Relaxed structures from a DFT study of these cases:
- HfCl4 adsorbed on a full inhibitor layer of butylphosphonic acid (bound by BuPO3H2 → PC4H10O3* + ½ H2; 5.7 per nm²) on bare Ru(0001)
- the reaction [C4H10O3P]H* + HfCl4 → [C4H10O3P]HfCl3* + HCl at a full inhibitor layer of butylphosphonic acid (bound by BuPO3H2 → PC4H10O3* + ½ H2; 5.7 per nm²) on bare Ru(0001)
- the reaction HfCl4 → HfCl3* + Cl* at a full inhibitor layer of butylphosphonic acid (bound by BuPO3H2 → PC4H10O3* + ½ H2; 5.7 per nm²) on bare Ru(0001)
- HfCl4 adsorbed on a full inhibitor layer of butylphosphonic acid (bound by BuPO3H2 → PC4H10O3* + ½ H2; 5.7 per nm²), less one molecule per cell, on bare Ru(0001)
- the reaction [C4H10O3P]H* + HfCl4 → [C4H10O3P]HfCl3* + HCl at a full inhibitor layer of butylphosphonic acid (bound by BuPO3H2 → PC4H10O3* + ½ H2; 5.7 per nm²), less one molecule per cell, on bare Ru(0001)
- the reaction HfCl4 → HfCl3* + Cl* at a full inhibitor layer of butylphosphonic acid (bound by BuPO3H2 → PC4H10O3* + ½ H2; 5.7 per nm²), less one molecule per cell, on bare Ru(0001)

They can include metastable forms and reference structures, such as a clean host or a free molecule. Learned potentials proposed many of the starting structures, and made any amorphous part.

A slab (C32Cl4H80HfO24P8Ru100), relaxed in r2SCAN+rVV10 with the first 50 atoms held:
249
Lattice="13.485 0 0 -6.7425 11.6784 0 0 0 32.5" pbc="T T F"
Ru 0 1.557 6
Ru 2.697 1.557 6
Ru 5.394 1.557 6
Ru 8.091 1.557 6
Ru 10.788 1.557 6
Ru -1.349 3.893 6
Ru 1.348 3.893 6
Ru 4.045 3.893 6
Ru 6.742 3.893 6
Ru 9.439 3.893 6
Ru -2.697 6.229 6
Ru 0 6.229 6
Ru 2.697 6.229 6
Ru 5.394 6.229 6
Ru 8.091 6.229 6
Ru -4.046 8.564 6
Ru -1.349 8.564 6
Ru 1.348 8.564 6
Ru 4.045 8.564 6
Ru 6.742 8.564 6
Ru -5.394 10.9 6
Ru -2.697 10.9 6
Ru 0 10.9 6
Ru 2.697 10.9 6
Ru 5.394 10.9 6
Ru 1.348 0.779 8.126
Ru 4.045 0.779 8.126
Ru 6.742 0.779 8.126
Ru 9.439 0.779 8.126
Ru 12.136 0.779 8.126
Ru 0 3.114 8.126
Ru 2.697 3.114 8.126
Ru 5.394 3.114 8.126
Ru 8.091 3.114 8.126
Ru 10.788 3.114 8.126
Ru -1.349 5.45 8.126
Ru 1.348 5.45 8.126
Ru 4.045 5.45 8.126
Ru 6.742 5.45 8.126
Ru 9.439 5.45 8.126
Ru -2.697 7.786 8.126
Ru 0 7.786 8.126
Ru 2.697 7.786 8.126
Ru 5.394 7.786 8.126
Ru 8.091 7.786 8.126
Ru -4.046 10.121 8.126
Ru -1.349 10.121 8.126
Ru 1.348 10.121 8.126
Ru 4.045 10.121 8.126
Ru 6.742 10.121 8.126
Ru 0.006 1.554 10.248
Ru 8.083 1.558 10.242
Ru 10.785 1.558 10.224
Ru 9.428 3.903 10.245
Ru -2.699 6.217 10.239
Ru -4.056 8.558 10.242
Ru -1.346 8.568 10.249
Ru -5.388 10.9 10.245
Ru 2.708 1.559 10.255
Ru 5.407 1.553 10.264
Ru -1.355 3.895 10.253
Ru 1.346 3.9 10.253
Ru 4.049 3.905 10.262
Ru 6.743 3.896 10.257
Ru 0.006 6.225 10.257
Ru 2.695 6.232 10.287
Ru 5.397 6.24 10.288
Ru 8.092 6.231 10.263
Ru 1.356 8.564 10.275
Ru 4.048 8.555 10.287
Ru 6.738 8.556 10.27
Ru -2.684 10.893 10.26
Ru 0.001 10.9 10.276
Ru 2.687 10.889 10.262
Ru 5.388 10.892 10.251
Ru 1.367 0.778 12.285
Ru 4.073 0.774 12.29
Ru 6.798 0.788 12.319
Ru 9.456 0.805 12.265
Ru 12.114 0.796 12.255
Ru -0.015 3.096 12.277
Ru 2.686 3.112 12.272
Ru 5.396 3.108 12.286
Ru 8.103 3.134 12.267
Ru 10.764 3.112 12.285
Ru -1.372 5.43 12.277
Ru 1.328 5.437 12.33
Ru 6.787 5.439 12.327
Ru 9.439 5.433 12.279
Ru 4.058 5.464 12.315
Ru -2.736 7.754 12.258
Ru -0.019 7.759 12.276
Ru 2.691 7.791 12.341
Ru 8.096 7.761 12.287
Ru -4.047 10.105 12.265
Ru -1.33 10.107 12.319
Ru 1.348 10.114 12.313
Ru 4.037 10.129 12.313
Ru 6.753 10.15 12.268
Ru 5.434 7.808 12.369
Cl 10.756 1.585 14.208
O 0.043 2.992 14.34
O -0.314 7.544 14.305
O -3.984 10.136 14.325
O 6.67 10.437 14.347
O 4.036 0.728 14.438
O 7.434 0.753 14.368
O 2.589 3.092 14.391
O -2.712 7.79 14.373
O -1.292 9.926 14.447
O 4.124 10.245 14.405
H 3.994 3.006 14.548
O 5.039 3.197 14.491
O 1.228 5.21 14.501
O 6.642 5.081 14.602
O 4.164 5.535 14.576
O 2.842 7.661 14.571
O 1.54 0.596 14.663
H 3.381 6.835 14.74
O 5.575 8.212 14.713
H -5.961 11.576 14.68
P 1.258 3.723 14.905
H -3.616 7.853 14.903
P -1.362 8.481 14.897
P -3.826 11.503 14.945
P 5.444 9.741 14.972
P 5.233 4.633 15.12
H 7.39 5.157 15.291
Cl -2.389 4.917 15.391
O 1.286 9.428 15.355
H 5.246 1.09 15.535
H 0.976 6.321 15.559
O 8.66 7.802 15.574
H 6.112 7.58 15.742
P 7.379 1.213 15.786
P 1.983 8.21 15.806
O 8.019 2.647 15.988
O 5.887 1.278 16.282
O 1.178 6.964 16.311
O 8.302 5.43 16.454
H -0.203 0.386 16.584
H -2.447 10.896 16.64
H 9.267 0.18 16.694
H 0.834 2.407 16.735
C 1.25 3.42 16.686
Hf 9.52 3.743 16.706
P 8.044 6.975 16.655
O 6.502 7.131 16.668
C -1.601 8.263 16.673
C 5.491 10.195 16.736
C -3.496 11.203 16.681
H -1.455 7.188 16.825
H -2.675 8.441 16.791
H 1.096 10.852 16.793
C 5.212 4.374 16.894
H -4.059 10.305 16.95
H 4.533 10.686 16.914
C 8.207 0.184 16.968
H 2.292 3.338 17.003
H 5 3.305 16.997
H 4.015 8.022 17
H -5.927 10.697 17.022
H 3.29 5.341 17.101
H -0.507 4.56 17.22
C 3.044 8.459 17.241
C 6.581 11.154 17.188
Cl 11.089 2.067 17.345
H 6.228 4.516 17.265
H 5.523 9.292 17.344
H 3.184 9.533 17.328
H 3.653 1.497 17.454
C 0.481 4.338 17.633
H -0.956 10.118 17.602
C 3.077 0.61 17.733
C 4.205 5.206 17.684
H 0.997 5.294 17.716
H 0.206 8.825 17.697
H 2.033 0.918 17.798
H 4.626 6.197 17.847
C -0.858 9.039 17.751
C 8.642 7.421 18.28
H -4.698 8.507 18.255
C 8.001 0.648 18.41
H -3.854 6.971 18.404
H 8.252 1.707 18.527
H 2.366 6.844 18.515
C 2.573 7.911 18.589
H 6.942 0.556 18.677
C 6.422 11.527 18.665
H 12.138 0.179 18.838
H 3.511 3.531 18.824
H 0.303 0.72 18.88
H 1.627 8.373 18.877
H -0.325 2.854 18.964
C 0.318 3.736 19.025
Cl 9.355 4.21 19.037
C 3.87 4.546 19.018
H -2.111 11.576 19.016
C 3.557 0.089 19.085
C -1.401 8.642 19.124
H 3.155 11.586 19.062
H -1.306 7.555 19.236
H -2.474 8.854 19.152
H 1.823 10.471 19.322
H -3.651 10.791 19.265
H 1.29 3.394 19.395
H 7.472 5.979 19.373
C 7.729 7.037 19.439
H 6.791 7.592 19.356
H 4.541 7.676 19.422
C 2.109 11.525 19.384
H 3.03 5.075 19.475
H 6.11 9.555 19.525
H -5.69 10.073 19.505
H 5.888 3.952 19.602
C 6.768 10.417 19.643
H -1.272 5.059 19.663
C 3.602 8.178 19.682
H 3.83 9.25 19.707
C 5.031 4.503 20
C -0.283 4.738 20.002
H 0.347 5.629 20.088
H 3.802 1.95 20.173
H 5.368 5.512 20.243
H -0.756 10.42 20.198
C 3.27 1.003 20.265
H 2.202 1.224 20.343
C -0.726 9.333 20.3
H 0.322 9.044 20.39
H 6.672 10.759 20.677
C 8.728 0.341 20.817
C 8.382 7.314 20.787
H -4.806 8.368 20.837
H 9.057 1.38 20.895
H 4.739 4.021 20.936
H 9.305 6.728 20.858
H -0.4 4.31 21
H 2.905 6.659 21.072
C 3.141 7.726 21.061
H 7.692 0.293 21.162
H 3.584 0.54 21.202
H -1.218 9.074 21.241
H 2.241 8.264 21.369
H 2.592 11.422 21.501
H 3.907 7.904 21.817
H 7.192 5.921 21.944
H 6.535 7.559 21.893
C 7.461 6.98 21.952
H 7.931 7.199 22.912

A slab (C32Cl4H80HfO24P8Ru100), relaxed in r2SCAN+rVV10 with the first 50 atoms held:
249
Lattice="13.485 0 0 -6.7425 11.6784 0 0 0 32.5" pbc="T T F"
Ru 0 1.557 6
Ru 2.697 1.557 6
Ru 5.394 1.557 6
Ru 8.091 1.557 6
Ru 10.788 1.557 6
Ru -1.349 3.893 6
Ru 1.348 3.893 6
Ru 4.045 3.893 6
Ru 6.742 3.893 6
Ru 9.439 3.893 6
Ru -2.697 6.229 6
Ru 0 6.229 6
Ru 2.697 6.229 6
Ru 5.394 6.229 6
Ru 8.091 6.229 6
Ru -4.046 8.564 6
Ru -1.349 8.564 6
Ru 1.348 8.564 6
Ru 4.045 8.564 6
Ru 6.742 8.564 6
Ru -5.394 10.9 6
Ru -2.697 10.9 6
Ru 0 10.9 6
Ru 2.697 10.9 6
Ru 5.394 10.9 6
Ru 1.348 0.779 8.126
Ru 4.045 0.779 8.126
Ru 6.742 0.779 8.126
Ru 9.439 0.779 8.126
Ru 12.136 0.779 8.126
Ru 0 3.114 8.126
Ru 2.697 3.114 8.126
Ru 5.394 3.114 8.126
Ru 8.091 3.114 8.126
Ru 10.788 3.114 8.126
Ru -1.349 5.45 8.126
Ru 1.348 5.45 8.126
Ru 4.045 5.45 8.126
Ru 6.742 5.45 8.126
Ru 9.439 5.45 8.126
Ru -2.697 7.786 8.126
Ru 0 7.786 8.126
Ru 2.697 7.786 8.126
Ru 5.394 7.786 8.126
Ru 8.091 7.786 8.126
Ru -4.046 10.121 8.126
Ru -1.349 10.121 8.126
Ru 1.348 10.121 8.126
Ru 4.045 10.121 8.126
Ru 6.742 10.121 8.126
Ru 0.006 1.549 10.242
Ru 8.08 1.559 10.243
Ru 10.784 1.558 10.217
Ru -1.356 3.899 10.246
Ru 9.43 3.906 10.246
Ru -2.699 6.221 10.244
Ru -4.05 8.559 10.248
Ru -5.386 10.9 10.246
Ru 2.686 10.894 10.247
Ru 5.393 10.891 10.242
Ru 2.709 1.559 10.267
Ru 5.405 1.551 10.27
Ru 1.351 3.901 10.258
Ru 4.049 3.892 10.271
Ru 6.741 3.897 10.259
Ru 0.005 6.228 10.259
Ru 2.691 6.228 10.292
Ru 5.393 6.24 10.282
Ru 8.098 6.234 10.258
Ru 4.046 8.547 10.28
Ru -1.342 8.571 10.257
Ru 1.359 8.56 10.275
Ru 6.741 8.553 10.268
Ru -2.682 10.899 10.269
Ru -0.001 10.902 10.275
Ru 12.109 0.791 12.247
Ru -0.023 3.085 12.25
Ru 1.356 0.776 12.29
Ru 4.066 0.786 12.315
Ru 6.8 0.784 12.332
Ru 9.453 0.804 12.259
Ru 2.677 3.108 12.297
Ru 5.414 3.106 12.294
Ru 8.107 3.144 12.268
Ru 10.766 3.119 12.285
Ru -1.38 5.431 12.275
Ru 1.302 5.437 12.336
Ru 4.054 5.438 12.309
Ru 9.443 5.437 12.28
Ru 6.786 5.464 12.313
Ru -2.715 7.757 12.276
Ru 0 7.773 12.29
Ru 2.695 7.779 12.347
Ru 8.108 7.766 12.288
Ru -4.042 10.11 12.266
Ru -1.322 10.123 12.33
Ru 1.359 10.126 12.291
Ru 4.033 10.126 12.271
Ru 6.752 10.141 12.268
Ru 5.426 7.807 12.366
Cl 10.72 1.587 14.211
O -0.05 2.874 14.302
O -3.986 10.148 14.307
O 4.074 10.237 14.306
O 6.634 10.425 14.345
O 7.381 0.735 14.412
O 5.465 3.165 14.403
O -0.13 7.707 14.355
O -2.578 7.805 14.387
O 3.969 0.765 14.467
O 4.12 5.282 14.547
O 6.617 5.427 14.545
O -1.232 9.996 14.483
O 2.447 3.228 14.554
H 3.069 4.003 14.646
O 0.955 5.204 14.572
O 2.84 7.494 14.601
O 1.487 0.592 14.686
H 3.408 6.68 14.692
H -6.016 11.57 14.691
O 5.525 8.234 14.778
H -3.481 7.83 14.936
P -1.261 8.548 14.931
P 0.962 3.742 15.001
P 5.38 4.535 15.02
P 5.371 9.763 14.951
P -3.869 11.508 14.959
H 7.418 5.337 15.134
H 5.165 1.265 15.554
Cl -2.348 4.886 15.558
O 8.811 7.795 15.614
H 0.9 6.336 15.684
P 7.301 1.236 15.818
H 6.202 7.651 15.844
O 1.709 9.357 15.866
O 8.009 2.651 15.985
P 2.231 7.993 16
O 5.81 1.351 16.31
H 5.35 11.565 16.326
O 8.318 5.464 16.498
O 1.225 6.877 16.46
C 5.258 10.506 16.599
H 0 2.584 16.734
H 3.808 3.016 16.745
P 8.155 7.015 16.707
C -1.517 8.285 16.696
H -2.567 10.802 16.684
C -3.62 11.104 16.689
C 0.798 3.333 16.76
Hf 9.45 3.752 16.791
C 5.392 4.452 16.8
H -1.369 7.206 16.808
O 6.631 7.29 16.75
H -2.594 8.45 16.812
H -4.199 10.186 16.829
H 9.132 0.246 16.905
H 4.22 10.4 16.928
H 0.987 10.894 16.918
H 1.713 2.798 17.022
C 8.053 0.241 17.079
H 6.213 3.792 17.084
H 4.312 8.423 17.132
H 3.276 4.636 17.172
H 5.612 5.448 17.183
H 3.851 6.743 17.227
C 4.074 3.901 17.327
C 3.467 7.765 17.288
H 7.262 10.239 17.37
Cl 10.987 2.045 17.465
H -0.437 4.913 17.558
H 3.434 1.322 17.654
H 0.29 8.878 17.707
H -0.956 10.098 17.737
C 6.228 10.188 17.73
C 2.887 0.397 17.834
C 0.468 4.365 17.836
C -0.782 9.02 17.807
H 1.824 0.652 17.91
H 1.26 5.111 17.917
H 6.082 9.161 18.066
C 8.757 7.43 18.342
H -4.504 8.501 18.319
C 7.704 0.75 18.483
H 7.78 1.842 18.545
H -3.778 6.91 18.493
H 13.157 0.456 18.645
H 2.193 8.904 18.609
H 6.655 0.515 18.698
C 2.836 8.02 18.664
C 4.155 3.528 18.801
H 4.952 2.785 18.926
H 2.178 7.184 18.926
C 6.039 11.141 18.911
H -0.51 2.925 19.107
H 3.223 3.032 19.079
Cl 9.19 4.168 19.122
H -2.299 11.256 19.058
H 4.967 11.282 19.087
C -3.374 11.443 19.14
C 0.258 3.7 19.194
H -1.098 7.412 19.186
C -1.256 8.497 19.161
H -3.836 10.453 19.228
H 9.636 0.415 19.337
H -2.336 8.649 19.252
H 7.421 6.096 19.388
H 6.91 7.773 19.386
H 1.181 3.191 19.496
H 5.315 5.228 19.509
C 7.783 7.123 19.478
H 4.38 9.196 19.549
H 1.787 10.743 19.528
C 8.598 0.156 19.564
H 3.564 5.429 19.639
C 4.381 4.708 19.73
H 4.645 7.472 19.696
C 3.876 8.248 19.754
H -1.123 5.144 20.021
H -5.727 10.43 20.034
C 6.701 10.649 20.19
C -0.152 4.704 20.261
H 0.574 5.519 20.34
H 0.516 8.932 20.327
C -0.555 9.14 20.346
H -0.68 10.226 20.338
C 3.085 0.568 20.403
H 2.053 0.924 20.424
H 3.74 1.435 20.482
H 6.23 9.73 20.548
H 4.425 4.387 20.773
C 8.419 7.308 20.848
H 9.303 6.666 20.922
H -4.71 8.341 20.948
C 8.235 0.662 20.952
H 8.34 1.748 21.004
H 6.629 11.391 20.988
H 7.2 0.415 21.206
H -0.236 4.235 21.243
C 3.281 8.283 21.154
H -0.949 8.766 21.293
H 2.561 9.098 21.257
H -3.501 11.634 21.294
H 2.761 7.35 21.385
H 8.877 0.226 21.72
H 7.108 5.943 21.896
H 6.557 7.618 21.916
H 4.054 8.431 21.911
C 7.444 6.981 21.97
H 7.896 7.118 22.953

A slab (C32Cl4H80HfO24P8Ru100), relaxed in r2SCAN+rVV10 with the first 50 atoms held:
249
Lattice="13.485 0 0 -6.7425 11.6784 0 0 0 32.5" pbc="T T F"
Ru 0 1.557 6
Ru 2.697 1.557 6
Ru 5.394 1.557 6
Ru 8.091 1.557 6
Ru 10.788 1.557 6
Ru -1.349 3.893 6
Ru 1.348 3.893 6
Ru 4.045 3.893 6
Ru 6.742 3.893 6
Ru 9.439 3.893 6
Ru -2.697 6.229 6
Ru 0 6.229 6
Ru 2.697 6.229 6
Ru 5.394 6.229 6
Ru 8.091 6.229 6
Ru -4.046 8.564 6
Ru -1.349 8.564 6
Ru 1.348 8.564 6
Ru 4.045 8.564 6
Ru 6.742 8.564 6
Ru -5.394 10.9 6
Ru -2.697 10.9 6
Ru 0 10.9 6
Ru 2.697 10.9 6
Ru 5.394 10.9 6
Ru 1.348 0.779 8.126
Ru 4.045 0.779 8.126
Ru 6.742 0.779 8.126
Ru 9.439 0.779 8.126
Ru 12.136 0.779 8.126
Ru 0 3.114 8.126
Ru 2.697 3.114 8.126
Ru 5.394 3.114 8.126
Ru 8.091 3.114 8.126
Ru 10.788 3.114 8.126
Ru -1.349 5.45 8.126
Ru 1.348 5.45 8.126
Ru 4.045 5.45 8.126
Ru 6.742 5.45 8.126
Ru 9.439 5.45 8.126
Ru -2.697 7.786 8.126
Ru 0 7.786 8.126
Ru 2.697 7.786 8.126
Ru 5.394 7.786 8.126
Ru 8.091 7.786 8.126
Ru -4.046 10.121 8.126
Ru -1.349 10.121 8.126
Ru 1.348 10.121 8.126
Ru 4.045 10.121 8.126
Ru 6.742 10.121 8.126
Ru 6.75 3.897 10.248
Ru -2.707 6.219 10.23
Ru 0.004 6.23 10.248
Ru -4.064 8.567 10.242
Ru -1.34 8.571 10.24
Ru 4.047 8.572 10.247
Ru 0.003 1.56 10.254
Ru 2.698 1.564 10.26
Ru 5.406 1.553 10.25
Ru 8.095 1.553 10.264
Ru 10.777 1.552 10.27
Ru -1.355 3.884 10.25
Ru 1.348 3.895 10.256
Ru 4.047 3.892 10.259
Ru 9.424 3.889 10.257
Ru 2.706 6.226 10.261
Ru 5.403 6.233 10.252
Ru 8.084 6.237 10.271
Ru 1.353 8.563 10.275
Ru 6.741 8.564 10.265
Ru -5.395 10.903 10.265
Ru -2.688 10.894 10.256
Ru 0.017 10.889 10.282
Ru 2.694 10.895 10.29
Ru 5.392 10.899 10.266
Ru -1.352 5.451 12.246
Ru -2.72 7.77 12.218
Ru 1.362 0.795 12.312
Ru 4.062 0.787 12.263
Ru 6.748 0.774 12.3
Ru 9.422 0.778 12.342
Ru 12.128 0.808 12.27
Ru -0.025 3.123 12.292
Ru 2.677 3.133 12.303
Ru 5.411 3.113 12.282
Ru 8.074 3.122 12.282
Ru 10.744 3.123 12.288
Ru 4.095 5.449 12.298
Ru 9.427 5.414 12.294
Ru 1.344 5.474 12.284
Ru 6.758 5.461 12.295
Ru -0.031 7.761 12.282
Ru 2.743 7.778 12.289
Ru 5.41 7.782 12.26
Ru 8.056 7.787 12.34
Ru -4.034 10.134 12.283
Ru -1.335 10.105 12.309
Ru 4.071 10.108 12.326
Ru 6.742 10.119 12.31
Ru 1.372 10.06 12.361
O 12.054 0.855 14.311
O -2.793 7.827 14.328
O 4.056 0.844 14.376
O 2.507 3.24 14.402
O -0.058 3.279 14.369
O 1.265 5.442 14.377
O -0.405 7.531 14.35
O -3.906 10.26 14.371
O 6.749 0.583 14.524
O 9.31 0.619 14.529
O 5.192 3.015 14.468
Cl 10.304 4.582 14.463
O 4.262 5.438 14.489
O 3.125 7.705 14.486
O 8.231 8.025 14.535
O -1.279 9.933 14.548
O 4.264 10.154 14.473
O 1.529 0.674 14.558
H 4.539 2.224 14.609
H -3.731 8.133 14.569
O 6.711 10.448 14.566
H -6.065 11.224 14.61
H 3.413 6.774 14.716
H -0.347 11.342 14.705
P 1.224 3.962 14.845
O 1.483 9.563 14.764
P 2.88 0.006 14.911
H 5.769 7.11 14.904
P -1.444 8.467 14.924
P 5.31 11.149 14.925
P 5.128 4.415 15.202
O 6.592 4.861 15.233
P 8.092 1.037 15.282
O 7.999 2.564 15.41
H 1.081 6.649 15.477
P 2.182 8.485 15.522
O 6.058 7.516 15.747
P 7.626 7.652 15.861
Hf 8.374 4.391 16.203
O 1.369 7.312 16.178
H -0.529 1.714 16.415
O 8.326 6.392 16.402
C 1.262 4.056 16.635
H 4.611 1.412 16.713
H 3.583 3.598 16.685
C -1.84 8.197 16.655
H -2.862 8.59 16.698
H -2.831 10.687 16.726
C -3.55 11.511 16.684
C 5.292 11.479 16.694
C 4.531 4.101 16.833
H -1.954 7.111 16.751
H 3.33 10.095 16.757
H 0.983 10.965 16.817
H 11.019 0.168 16.859
C 7.812 0.37 16.925
H 2.111 4.703 16.852
H -0.336 5.503 16.852
H 4.068 8.516 16.923
C 3.112 9.05 16.949
H 7.412 9.77 16.929
H 1.493 3.059 17.024
H 0.541 0.539 17.149
H 6.809 0.748 17.162
C -0.491 0.906 17.15
C 7.801 8.794 17.217
H -4.455 11.177 17.19
C 3.799 1.055 17.35
H 5.214 3.368 17.259
H -0.749 3.888 17.349
H 5.404 10.557 17.267
H 3.053 1.852 17.387
C 0.054 4.618 17.362
H -4.611 8.901 17.39
H 3.602 5.957 17.467
Cl 10.349 4.23 17.637
H -0.678 9.769 17.59
C 4.392 5.271 17.801
H 5.317 5.852 17.837
C -1.051 8.765 17.822
H 9.171 1.774 17.874
C 8.772 0.771 18.044
H -0.179 8.137 18.007
H 9.628 0.096 18.056
Cl 7.3 3.892 18.293
C 2.437 8.882 18.314
H 2.101 7.851 18.442
H 6.057 8.444 18.436
H 1.538 9.503 18.367
C 12.635 1.445 18.536
H 11.597 1.791 18.518
C 7.134 8.257 18.493
H 7.261 7.172 18.564
H -0.246 2.336 18.728
H 1.179 5.799 18.742
H -1.692 11.664 18.735
C 4.34 0.82 18.756
C 0.455 4.976 18.792
H -2.73 9.557 18.901
H 4.918 1.702 19.052
H 3.175 4.097 19.127
C -1.935 8.821 19.066
H 1.002 4.13 19.228
C 4.071 4.725 19.191
H -2.444 7.859 19.188
H -1.311 6.133 19.277
H 3.757 10.27 19.291
C 8.116 0.735 19.419
H 7.235 1.382 19.409
H 4.237 8.593 19.432
H 4.889 4.067 19.496
H 9.636 5.125 19.52
C 3.37 9.259 19.456
H 5.592 11.199 19.527
H -5.751 9.982 19.62
H -4.061 11.343 19.556
H 1.014 11.399 19.621
C 12.845 0.473 19.687
C -0.695 5.345 19.711
C 7.718 8.897 19.746
H 0.421 0.26 19.822
C 3.26 0.56 19.793
H 2.565 1.403 19.845
H -4.727 8.574 19.846
H -1.348 4.49 19.888
H 3.036 6.455 19.969
C 3.872 5.806 20.235
H 9.398 2.219 20.324
H 4.764 6.431 20.327
C -1.176 9.158 20.339
H -0.71 10.145 20.275
C 9.071 1.192 20.511
H -0.385 8.427 20.522
H 9.961 0.559 20.55
H 12.474 0.891 20.625
H -0.335 5.695 20.681
Cl 9.364 5.721 20.65
H 3.687 0.417 20.788
C 2.713 9.19 20.827
H 1.891 9.903 20.91
H 2.306 8.195 21.023
C 6.949 8.539 21.009
H 5.924 8.914 20.966
H 6.909 7.456 21.143
H 3.661 5.381 21.218
H -1.839 9.158 21.206
H 8.599 1.166 21.495
H 3.428 9.416 21.62
H 7.422 8.966 21.895
